Relaxed point defects in Cu6Cs3I13Y4O4 (Pmma)

Each is one defect in a periodic cell, named by the atoms that it adds and removes. Nearby atoms may have rearranged, and its site needn't be the most stable one. Unless it was free, the lattice is the bulk crystal's, which may come from another functional.

One Cu vacancy (Cs12Cu23I52O16Y16), relaxed in PBEsol:
119
Lattice="10.9711 0 0 21.9422 11.0429 0 0 0 29.5886" pbc="T T T"
O 5.486 1.386 0
O 8.228 1.385 -0.001
O 10.971 1.385 0
O 13.714 1.385 0.001
O 10.971 4.146 0
O 13.714 4.145 0
O 16.457 4.145 0
O 19.199 4.145 0
O 16.457 6.906 0
O 19.2 6.907 -0.001
O 21.942 6.907 0
O 24.685 6.907 0.001
O 21.942 9.666 0
O 24.685 9.666 0.002
O 27.428 9.667 0
O 30.171 9.666 -0.002
Y 4.115 0.004 1.077
Y 9.599 0.004 1.075
Y 6.857 2.771 1.087
Y 12.342 2.772 1.087
Y 15.085 5.526 1.086
Y 20.571 5.526 1.086
Y 17.828 8.281 1.087
Y 23.313 8.28 1.088
I 1.371 0.004 2.971
I 6.857 0.005 2.969
I 9.6 2.75 2.97
I 15.084 2.75 2.972
I 12.342 5.527 2.964
I 17.827 5.526 2.965
I 20.566 8.302 2.971
I 26.06 8.302 2.971
I 6.856 2.47 6.218
I 12.327 2.544 6.225
I 23.319 8.508 6.172
I 17.809 8.619 6.305
I 15.123 5.531 6.392
I 20.517 5.543 6.372
Cs 4.064 0.027 6.498
Cs 31.577 11.039 6.518
Cu 8.209 3.868 7.898
Cu 10.875 3.862 7.889
Cu 13.761 3.873 7.908
Cu 16.488 3.874 7.917
Cu 24.665 7.143 7.897
Cu 19.248 7.243 7.933
Cu 21.932 7.176 7.878
Cu 16.411 7.211 7.954
I 12.296 5.489 9.445
I 17.857 5.56 9.473
I 9.55 2.411 9.584
I 15.113 2.418 9.566
I 20.657 8.634 9.599
I 25.955 8.648 9.579
Cs 28.809 10.903 10.709
Cs 1.346 0.163 10.922
Cs 15.048 5.619 12.112
Cs 20.605 5.242 12.516
I 6.672 3.019 12.944
I 17.892 7.804 13.143
I 23.22 7.979 13.089
I 12.572 3.189 13.276
I 26.105 10.933 13.344
I 9.515 0.073 13.361
Cu 8.029 1.746 14.733
Cu 5.486 1.697 14.794
Cu 27.428 9.149 14.794
Cu 19.26 9.265 14.768
Cu 24.624 9.265 14.82
Cu 21.942 9.467 14.794
Cu 13.913 1.746 14.856
I 1.456 0.073 16.227
I 28.75 10.933 16.244
I 9.37 3.189 16.313
I 25.992 7.804 16.446
I 20.664 7.979 16.499
I 15.27 3.019 16.645
Cs 12.308 5.242 17.072
Cs 17.865 5.619 17.477
Cs 9.625 0.163 18.667
Cs 26.046 10.903 18.879
I 6.829 2.418 20.022
I 12.392 2.411 20.005
I 17.929 8.648 20.01
I 23.228 8.634 19.989
I 20.617 5.489 20.143
I 15.056 5.56 20.116
Cu 16.502 7.211 21.634
Cu 8.181 3.873 21.681
Cu 11.067 3.862 21.7
Cu 13.733 3.868 21.691
Cu 16.426 3.874 21.671
Cu 19.22 7.143 21.692
Cu 21.952 7.176 21.711
Cu 24.637 7.243 21.655
Cs 6.907 0.027 23.091
Cs 23.279 11.039 23.071
I 12.396 5.543 23.217
I 17.79 5.531 23.197
I 26.076 8.619 23.283
I 9.615 2.544 23.364
I 15.087 2.47 23.371
I 20.566 8.508 23.416
I 4.114 0.005 26.62
I 9.6 0.004 26.618
I 6.859 2.75 26.617
I 12.342 2.75 26.619
I 15.086 5.526 26.623
I 20.571 5.527 26.624
I 17.824 8.302 26.618
I 23.319 8.302 26.617
Y 1.372 0.004 28.513
Y 6.856 0.004 28.512
Y 9.6 2.772 28.501
Y 15.085 2.771 28.501
Y 12.342 5.526 28.503
Y 17.828 5.526 28.503
Y 20.571 8.28 28.5
Y 26.056 8.281 28.502
